Relaxed structures from a DFT study of AlMe2Cl adsorbed on fluorinated bixbyite In2O3(111), with 10.1 F per nm²

They can include metastable forms and reference structures, such as a clean host or a free molecule. Learned potentials proposed many of the starting structures, and made any amorphous part.

A slab (AlC2ClF18H6In48O63), relaxed in r2SCAN+rVV10 with the first 40 atoms held:
139
Lattice="14.3236 0 0 -7.1618 12.4046 0 0 0 30" pbc="T T F"
O -0.072 6.263 5
O 1.769 9.211 5
O -1.705 9.331 5
O 3.417 6.011 5.369
O -3.668 6.436 5.37
O 0.243 12.359 5.369
O 10.505 0.03 5.508
O 8.788 2.981 5.468
O 1.933 3.287 5.507
O 5.347 3.3 5.468
O 7.343 6.12 5.468
O 9.039 9.083 5.508
In -0.003 8.268 5.784
In 6.966 1.944 5.857
In 9.152 5.06 5.857
In 5.36 5.396 5.857
In -1.804 5.543 5.966
In 3.259 8.071 5.965
In -1.462 11.191 5.966
In 10.611 2.016 6.104
In 3.6 2.203 6.105
In 1.517 5.307 6.093
In 7.268 8.181 6.105
In -3.327 8.433 6.094
In 1.802 11.065 6.093
In 0.326 2.225 6.333
In -5.4 11.005 6.333
In 5.066 11.575 6.333
O 1.904 0.682 6.372
O 12.775 1.308 6.37
O 6.798 10.41 6.373
O 5.116 0.781 6.595
O 11.085 4.04 6.595
O 5.277 7.579 6.595
O -0.346 4.232 6.854
O 3.665 9.989 6.854
O -3.326 10.585 6.854
O 1.596 7.308 7.069
O -1.633 7.364 7.07
O 0.03 10.133 7.069
O 7.248 2.203 7.92
O 5.418 5.049 7.943
O 8.8 5.144 7.923
O 10.554 1.812 8.211
O 3.434 2.368 8.21
O 7.463 8.181 8.234
O 1.983 11.611 8.347
O 1.908 4.915 8.367
O -3.929 8.285 8.368
O 0.309 1.999 8.506
O -5.608 11.139 8.488
O 5.314 11.68 8.469
In 5.353 1.289 8.751
In 12.581 1.351 8.784
In 10.508 4.034 8.758
In 5.604 7.086 8.803
In 6.866 10.196 8.828
In 2.056 0.842 8.855
In 7.146 4.067 8.969
In 0.016 4.184 8.995
In -3.58 10.293 8.977
In 3.562 10.326 8.973
In 8.737 1.156 9.097
In 8.922 6.939 9.14
In 1.761 6.986 9.114
In -2.07 7.387 9.122
In 0.259 10.482 9.136
In 3.773 4.272 9.159
O -1.947 3.405 9.549
O 5.185 9.052 9.524
O -3.235 12.324 9.498
O -0.286 6.331 9.601
O -1.583 9.471 9.568
O 6.855 0.101 9.651
O 1.824 9.05 9.734
O 10.783 5.921 9.786
O 3.793 6.475 9.759
O 5.482 3.075 9.922
O 7.1 5.916 9.937
O 8.926 3.244 9.958
O 12.751 0.937 10.895
O 1.791 0.825 10.963
O 7.185 10.466 10.965
O 3.727 10.794 11.042
O -3.817 10.163 11.142
O 9.087 0.824 11.155
O 3.219 3.995 11.169
O 0.132 4.057 11.152
O 8.786 7.521 11.224
F 1.692 6.457 11.317
O -2.031 7.47 11.523
O 0.17 10.575 11.527
F 5.876 7.473 11.62
In -1.61 2.96 11.681
In -1.687 9.489 11.736
In -3.644 12.26 11.713
In 0.098 0.037 11.836
In 7.14 0.222 11.844
In -0.367 6.171 11.798
In 5.351 9.532 11.769
In 3.746 6.461 11.913
In 2.003 9.599 11.916
O 5.216 0.994 12.006
In 4.907 3.031 12.041
F 7.083 3.563 11.979
In 7.397 5.932 12.027
In 10.532 6.457 11.96
In 10.904 0.195 12.078
In 9.111 2.914 12.09
In 8.789 9.401 12.148
F 5.345 5.168 12.154
F -2.167 4.966 12.386
In 1.685 3.695 12.539
O 9.226 4.987 12.483
F 0.284 8.182 12.525
O 3.611 8.445 12.475
O 11.022 2.226 12.63
F 0.046 2.026 12.922
F -2.205 10.984 13.04
F -5.425 11.45 13.002
F 5.555 11.627 12.968
F 3.001 2.247 13.19
F 6.994 9.203 13.218
F 2.402 11.305 13.226
F 7.902 1.523 13.307
F -4.115 8.221 13.283
F 2.954 5.264 13.441
F 0.351 5.118 13.475
F 5.444 3.365 14.092
Cl 6.84 6.297 14.432
H 8.779 3.67 14.86
Al 6.315 4.193 15.379
C 8.082 3.425 15.67
H 8.071 2.339 15.778
H 4.144 5.144 16.314
H 8.526 3.845 16.578
C 5.023 4.663 16.75
H 4.674 3.776 17.287
H 5.438 5.347 17.495

A slab (AlC2ClF18H6In48O63), relaxed in r2SCAN+rVV10 with the first 40 atoms held:
139
Lattice="14.3236 0 0 -7.1618 12.4046 0 0 0 30" pbc="T T F"
O -0.072 6.263 5
O 1.769 9.211 5
O -1.705 9.331 5
O 3.417 6.011 5.369
O -3.668 6.436 5.37
O 0.243 12.359 5.369
O 10.505 0.03 5.508
O 8.788 2.981 5.468
O 1.933 3.287 5.507
O 5.347 3.3 5.468
O 7.343 6.12 5.468
O 9.039 9.083 5.508
In -0.003 8.268 5.784
In 6.966 1.944 5.857
In 9.152 5.06 5.857
In 5.36 5.396 5.857
In -1.804 5.543 5.966
In 3.259 8.071 5.965
In -1.462 11.191 5.966
In 10.611 2.016 6.104
In 3.6 2.203 6.105
In 1.517 5.307 6.093
In 7.268 8.181 6.105
In -3.327 8.433 6.094
In 1.802 11.065 6.093
In 0.326 2.225 6.333
In -5.4 11.005 6.333
In 5.066 11.575 6.333
O 1.904 0.682 6.372
O 12.775 1.308 6.37
O 6.798 10.41 6.373
O 5.116 0.781 6.595
O 11.085 4.04 6.595
O 5.277 7.579 6.595
O -0.346 4.232 6.854
O 3.665 9.989 6.854
O -3.326 10.585 6.854
O 1.596 7.308 7.069
O -1.633 7.364 7.07
O 0.03 10.133 7.069
O 7.241 2.192 7.919
O 5.441 5.053 7.932
O 8.796 5.151 7.932
O 10.552 1.808 8.213
O 3.44 2.385 8.213
O 7.474 8.166 8.246
O 1.91 4.918 8.359
O -3.941 8.282 8.368
O 1.976 11.602 8.354
O 0.315 1.996 8.499
O -5.608 11.151 8.485
O 5.311 11.67 8.467
In 5.364 1.292 8.735
In 12.582 1.346 8.774
In 10.504 4.032 8.783
In 5.618 7.087 8.792
In 6.872 10.195 8.824
In 2.059 0.85 8.851
In 7.168 4.074 8.946
In 0.013 4.186 8.986
In -3.574 10.293 8.961
In 3.56 10.317 8.976
In 8.736 1.142 9.109
In 3.779 4.305 9.117
In 1.76 6.989 9.116
In -2.088 7.37 9.129
In 0.245 10.469 9.146
In 8.937 6.932 9.198
O -1.937 3.392 9.54
O 5.202 9.042 9.541
O -3.228 12.341 9.476
O -0.287 6.323 9.591
O -1.595 9.46 9.57
O 6.844 0.096 9.668
O 3.811 6.486 9.739
O 1.823 9.047 9.728
O 10.778 5.912 9.793
O 5.482 3.103 9.894
O 8.897 3.203 9.954
O 7.07 5.898 9.979
O 12.787 0.923 10.876
O 1.827 0.887 10.979
O 7.194 10.473 10.951
O 3.729 10.771 11.043
O 0.186 4.034 11.127
O -3.834 10.209 11.095
O 9.079 0.795 11.174
O 3.297 4.177 11.198
F 1.696 6.462 11.301
O 8.813 7.508 11.291
O -2.036 7.453 11.514
O 0.144 10.537 11.53
In -1.574 2.935 11.664
F 5.844 7.375 11.713
In -1.756 9.471 11.749
In -3.62 12.269 11.675
In 0.123 0.043 11.827
In -0.368 6.171 11.784
In 5.34 9.497 11.756
In 7.125 0.181 11.861
In 3.77 6.381 11.915
In 1.986 9.553 11.921
O 5.215 1.046 12.02
In 4.923 3.069 11.951
In 10.914 0.162 12.082
In 9.111 2.854 12.101
F 7.019 3.499 12.091
In 7.402 5.903 12.064
In 10.549 6.461 12.11
In 8.779 9.429 12.131
F -2.146 4.918 12.255
O 9.208 4.91 12.32
O 3.606 8.394 12.437
In 1.699 3.749 12.547
F 0.292 8.153 12.543
O 11.049 2.187 12.603
F 5.364 5.126 12.666
F 0.102 2.037 12.925
F -2.182 11.055 12.989
F -5.422 11.48 12.991
F 5.569 11.643 12.96
F 3.162 2.459 13.245
F -3.962 8.53 13.195
F 6.95 9.24 13.187
F 2.403 11.258 13.221
F 7.886 1.46 13.336
F 0.276 5.09 13.466
F 2.836 5.332 13.488
F 10.765 6.155 14.249
Cl 7.603 6.581 14.472
H 10.143 3.217 14.689
H 8.371 3.398 14.77
C 9.317 3.667 15.253
Al 9.539 5.604 15.382
H 9.302 3.161 16.223
H 9.808 7.667 16.87
C 9.742 6.59 17.044
H 10.654 6.29 17.57
H 8.907 6.417 17.728

A slab (AlC2ClF18H6In48O63), relaxed in r2SCAN+rVV10 with the first 40 atoms held:
139
Lattice="14.3236 0 0 -7.1618 12.4046 0 0 0 30" pbc="T T F"
O -0.072 6.263 5
O 1.769 9.211 5
O -1.705 9.331 5
O 3.417 6.011 5.369
O -3.668 6.436 5.37
O 0.243 12.359 5.369
O 10.505 0.03 5.508
O 8.788 2.981 5.468
O 1.933 3.287 5.507
O 5.347 3.3 5.468
O 7.343 6.12 5.468
O 9.039 9.083 5.508
In -0.003 8.268 5.784
In 6.966 1.944 5.857
In 9.152 5.06 5.857
In 5.36 5.396 5.857
In -1.804 5.543 5.966
In 3.259 8.071 5.965
In -1.462 11.191 5.966
In 10.611 2.016 6.104
In 3.6 2.203 6.105
In 1.517 5.307 6.093
In 7.268 8.181 6.105
In -3.327 8.433 6.094
In 1.802 11.065 6.093
In 0.326 2.225 6.333
In -5.4 11.005 6.333
In 5.066 11.575 6.333
O 1.904 0.682 6.372
O 12.775 1.308 6.37
O 6.798 10.41 6.373
O 5.116 0.781 6.595
O 11.085 4.04 6.595
O 5.277 7.579 6.595
O -0.346 4.232 6.854
O 3.665 9.989 6.854
O -3.326 10.585 6.854
O 1.596 7.308 7.069
O -1.633 7.364 7.07
O 0.03 10.133 7.069
O 7.234 2.233 7.909
O 8.802 5.162 7.913
O 5.393 5.055 7.952
O 10.545 1.827 8.207
O 3.44 2.377 8.223
O 7.464 8.178 8.227
O 1.98 11.624 8.32
O 1.916 4.893 8.425
O -3.922 8.291 8.368
O 0.3 2.004 8.499
O -5.616 11.145 8.486
O 5.317 11.685 8.456
In 2.047 0.84 8.812
In 5.344 1.292 8.766
In 12.567 1.355 8.767
In 10.502 4.047 8.752
In 5.606 7.08 8.809
In 6.847 10.179 8.778
In 7.146 4.101 8.942
In 0.009 4.174 9.021
In -3.582 10.297 8.987
In 3.546 10.336 8.952
In 8.719 1.173 9.063
In 8.933 6.95 9.145
In 1.767 6.972 9.129
In -2.052 7.38 9.136
In 0.252 10.491 9.123
In 3.774 4.259 9.252
O -1.952 3.408 9.546
O 5.152 9.052 9.488
O -3.284 12.347 9.536
O 6.862 0.109 9.599
O -0.268 6.287 9.646
O -1.589 9.474 9.56
O 1.825 9.043 9.711
O 10.793 5.923 9.773
O 3.804 6.443 9.795
O 5.509 3.097 9.921
O 7.119 5.933 9.939
O 8.909 3.272 9.951
O 1.659 0.915 10.931
O 12.692 0.925 10.866
O 7.174 10.422 10.901
O 3.695 10.844 10.994
O 9.092 0.876 11.115
O 0.148 3.93 11.235
O 8.818 7.526 11.216
O -3.818 10.178 11.152
O 3.212 3.741 11.305
F 1.767 6.467 11.337
O -1.998 7.462 11.503
F 5.856 7.531 11.541
O 0.164 10.607 11.456
In -1.669 2.952 11.673
In -1.662 9.478 11.735
In 5.343 9.588 11.743
In 7.216 0.227 11.842
In -0.3 6.155 11.844
In -3.615 12.243 11.757
In 7.168 12.329 11.769
O 5.317 0.967 11.897
In 3.834 6.661 11.925
In 1.985 9.649 11.876
In 5.043 2.993 12.033
F 5.287 5.156 11.97
In 7.396 5.959 12.047
In 10.563 6.459 11.959
In 10.871 0.217 12.058
In 9.125 2.957 12.076
F 7.093 3.604 12.093
In 1.643 2.757 12.152
In 8.799 9.371 12.162
F -2.159 4.948 12.344
O 9.248 5.005 12.481
F 0.313 8.284 12.463
O 3.627 8.612 12.514
O 11.004 2.225 12.66
F -5.511 11.412 12.929
F 5.483 11.571 12.945
F -0.116 1.748 12.971
F -2.179 10.972 13.044
F 2.995 1.383 13.098
F 6.984 9.24 13.187
F 2.3 11.386 13.175
F 7.96 1.561 13.317
H 3.012 5.192 13.267
F -4.072 8.229 13.278
F 0.298 5.613 13.639
F 6.782 6.347 13.878
C 3.324 5.859 14.084
F 1.845 3.386 14.212
H 4.388 6.07 14.228
H 2.601 6.632 14.32
Cl 4.97 3.145 14.579
Al 3.049 4.196 15.178
C 2.756 4.127 17.079
H 2.669 3.095 17.427
H 1.835 4.647 17.353
H 3.576 4.592 17.63

A slab (AlC2ClF18H6In48O63), relaxed in r2SCAN+rVV10 with the first 40 atoms held:
139
Lattice="14.3236 0 0 -7.1618 12.4046 0 0 0 30" pbc="T T F"
O -0.072 6.263 5
O 1.769 9.211 5
O -1.705 9.331 5
O 3.417 6.011 5.369
O -3.668 6.436 5.37
O 0.243 12.359 5.369
O 10.505 0.03 5.508
O 8.788 2.981 5.468
O 1.933 3.287 5.507
O 5.347 3.3 5.468
O 7.343 6.12 5.468
O 9.039 9.083 5.508
In -0.003 8.268 5.784
In 6.966 1.944 5.857
In 9.152 5.06 5.857
In 5.36 5.396 5.857
In -1.804 5.543 5.966
In 3.259 8.071 5.965
In -1.462 11.191 5.966
In 10.611 2.016 6.104
In 3.6 2.203 6.105
In 1.517 5.307 6.093
In 7.268 8.181 6.105
In -3.327 8.433 6.094
In 1.802 11.065 6.093
In 0.326 2.225 6.333
In -5.4 11.005 6.333
In 5.066 11.575 6.333
O 1.904 0.682 6.372
O 12.775 1.308 6.37
O 6.798 10.41 6.373
O 5.116 0.781 6.595
O 11.085 4.04 6.595
O 5.277 7.579 6.595
O -0.346 4.232 6.854
O 3.665 9.989 6.854
O -3.326 10.585 6.854
O 1.596 7.308 7.069
O -1.633 7.364 7.07
O 0.03 10.133 7.069
O 7.241 2.203 7.922
O 5.413 5.044 7.94
O 8.799 5.145 7.921
O 10.554 1.811 8.21
O 3.436 2.373 8.216
O 7.463 8.182 8.231
O 1.986 11.61 8.346
O 1.913 4.912 8.377
O -3.927 8.291 8.368
O 0.307 1.999 8.5
O -5.609 11.135 8.486
O 5.314 11.676 8.469
In 2.054 0.837 8.842
In 5.352 1.296 8.764
In 12.581 1.348 8.782
In 10.512 4.036 8.755
In 5.598 7.086 8.794
In 6.866 10.193 8.831
In 7.141 4.066 8.962
In 0.014 4.184 8.99
In -3.58 10.3 8.981
In 3.562 10.322 8.976
In 8.737 1.154 9.093
In 8.926 6.943 9.13
In 1.764 6.985 9.115
In -2.066 7.394 9.121
In 0.259 10.485 9.137
In 3.778 4.272 9.176
O -1.946 3.402 9.548
O 5.187 9.046 9.526
O -3.236 12.331 9.501
O -0.288 6.328 9.599
O -1.584 9.479 9.568
O 6.859 0.104 9.652
O 1.821 9.05 9.73
O 10.785 5.926 9.777
O 3.799 6.474 9.764
O 5.478 3.086 9.945
O 8.926 3.246 9.947
O 7.088 5.918 9.921
O 1.772 0.815 10.939
O 12.749 0.929 10.89
O 7.181 10.452 10.971
O 3.729 10.781 11.047
O 0.151 4.042 11.138
O -3.819 10.181 11.147
O 9.094 0.824 11.15
O 3.284 4.083 11.232
O 8.793 7.522 11.215
F 1.683 6.459 11.309
O -2.025 7.482 11.521
O 0.17 10.578 11.532
In -1.599 2.953 11.676
F 5.909 7.458 11.654
In -1.696 9.507 11.737
In -3.65 12.296 11.721
In 0.093 0.027 11.833
In -0.368 6.172 11.796
In 5.351 9.507 11.771
In 7.153 0.228 11.852
F 7.095 3.609 11.947
In 3.728 6.405 11.928
In 2.002 9.584 11.917
O 5.234 1.012 11.992
In 7.419 5.925 11.993
In 10.541 6.465 11.951
In 10.907 0.187 12.076
In 9.13 2.923 12.068
In 4.95 3.06 12.104
In 8.791 9.405 12.149
F -2.17 4.962 12.347
F 5.381 5.23 12.372
O 3.609 8.411 12.447
In 1.681 3.682 12.537
O 9.244 4.989 12.471
F 0.291 8.18 12.529
O 11.031 2.222 12.626
F 0.036 2.018 12.92
F -2.208 11.008 13.038
F -5.433 11.458 13.001
F 5.554 11.617 12.968
F 2.946 2.149 13.098
F 7.006 9.176 13.23
F 2.396 11.301 13.22
F 7.927 1.573 13.297
F -4.112 8.223 13.278
F 0.29 5.084 13.466
F 2.851 5.254 13.469
F 7.166 6.061 14.084
Cl 5.426 3.326 14.591
H 4.445 7.232 14.634
Al 6.133 5.411 15.382
C 4.635 6.645 15.54
H 3.695 6.16 15.807
H 4.86 7.378 16.323
H 8.097 4.215 16.51
C 7.304 4.889 16.843
H 7.784 5.762 17.294
H 6.759 4.374 17.639

A slab (F18In48O63), relaxed in r2SCAN+rVV10 with the first 40 atoms held:
129
Lattice="14.3236 0 0 -7.1618 12.4046 0 0 0 26" pbc="T T F"
O -0.072 6.263 5
O 1.769 9.211 5
O -1.705 9.331 5
O 3.417 6.011 5.369
O -3.668 6.436 5.37
O 0.243 12.359 5.369
O 10.505 0.03 5.508
O 8.788 2.981 5.468
O 1.933 3.287 5.507
O 5.347 3.3 5.468
O 7.343 6.12 5.468
O 9.039 9.083 5.508
In -0.003 8.268 5.784
In 6.966 1.944 5.857
In 9.152 5.06 5.857
In 5.36 5.396 5.857
In -1.804 5.543 5.966
In 3.259 8.071 5.965
In -1.462 11.191 5.966
In 10.611 2.016 6.104
In 3.6 2.203 6.105
In 1.517 5.307 6.093
In 7.268 8.181 6.105
In -3.327 8.433 6.094
In 1.802 11.065 6.093
In 0.326 2.225 6.333
In -5.4 11.005 6.333
In 5.066 11.575 6.333
O 1.904 0.682 6.372
O 12.775 1.308 6.37
O 6.798 10.41 6.373
O 5.116 0.781 6.595
O 11.085 4.04 6.595
O 5.277 7.579 6.595
O -0.346 4.232 6.854
O 3.665 9.989 6.854
O -3.326 10.585 6.854
O 1.596 7.308 7.069
O -1.633 7.364 7.07
O 0.03 10.133 7.069
O 7.247 2.198 7.924
O 5.408 5.04 7.935
O 8.809 5.135 7.918
O 10.549 1.826 8.218
O 3.429 2.382 8.224
O 7.462 8.187 8.229
O 1.983 11.616 8.338
O 1.922 4.907 8.407
O -3.924 8.281 8.359
O 0.302 2.001 8.499
O -5.614 11.121 8.478
O 5.311 11.691 8.465
In 2.047 0.828 8.823
In 5.342 1.288 8.776
In 12.578 1.357 8.787
In 10.518 4.035 8.762
In 5.591 7.102 8.784
In 6.858 10.203 8.825
In 7.133 4.055 8.945
In 0.023 4.18 9.001
In -3.584 10.291 8.975
In 3.551 10.337 8.969
In 8.734 1.154 9.101
In 8.925 6.939 9.107
In 1.778 6.984 9.126
In -2.067 7.387 9.125
In 0.256 10.476 9.136
In 3.796 4.281 9.202
O 5.172 9.074 9.491
O -3.252 12.318 9.476
O 6.859 0.09 9.632
O -1.933 3.414 9.562
O -0.287 6.327 9.61
O -1.59 9.469 9.569
O 1.816 9.048 9.731
O 10.772 5.925 9.798
O 3.811 6.489 9.76
O 7.089 5.91 9.874
O 5.473 3.076 9.95
O 8.925 3.272 9.97
O 1.738 0.764 10.904
O 12.711 0.93 10.893
O 7.16 10.455 10.978
O 3.702 10.793 11.041
O -3.833 10.168 11.138
O 9.064 0.837 11.159
O 0.191 4.036 11.165
O 8.777 7.523 11.194
O 3.433 4.236 11.33
F 1.71 6.443 11.324
O -2.037 7.483 11.541
F 5.906 7.485 11.461
O 0.167 10.566 11.529
In -1.591 2.953 11.694
In -1.705 9.51 11.735
In 5.33 9.523 11.748
In -3.683 12.287 11.706
In 0.064 0.039 11.845
In 7.132 0.215 11.838
In -0.363 6.186 11.795
O 5.21 0.969 11.898
F 7.049 3.752 11.883
In 7.381 5.964 11.929
In 2.007 9.573 11.917
In 3.804 6.384 11.959
In 10.519 6.472 11.963
In 10.88 0.208 12.068
In 9.086 2.975 12.084
In 8.771 9.411 12.13
In 4.992 3.025 12.166
F -2.192 4.963 12.326
O 3.633 8.407 12.445
F 0.303 8.175 12.525
O 10.99 2.257 12.606
In 1.74 3.803 12.577
O 9.155 5.068 12.591
F 5.545 5.53 12.842
F -0.046 1.972 12.932
F 2.854 2.141 12.992
F -2.233 10.989 13.045
F -5.464 11.442 13.002
F 5.525 11.595 12.961
F 7.823 1.668 13.235
F 6.99 9.052 13.192
F 2.377 11.311 13.214
F -4.167 8.212 13.284
F 0.263 5.112 13.484
F 2.829 5.361 13.55
F 5.258 3.152 14.094
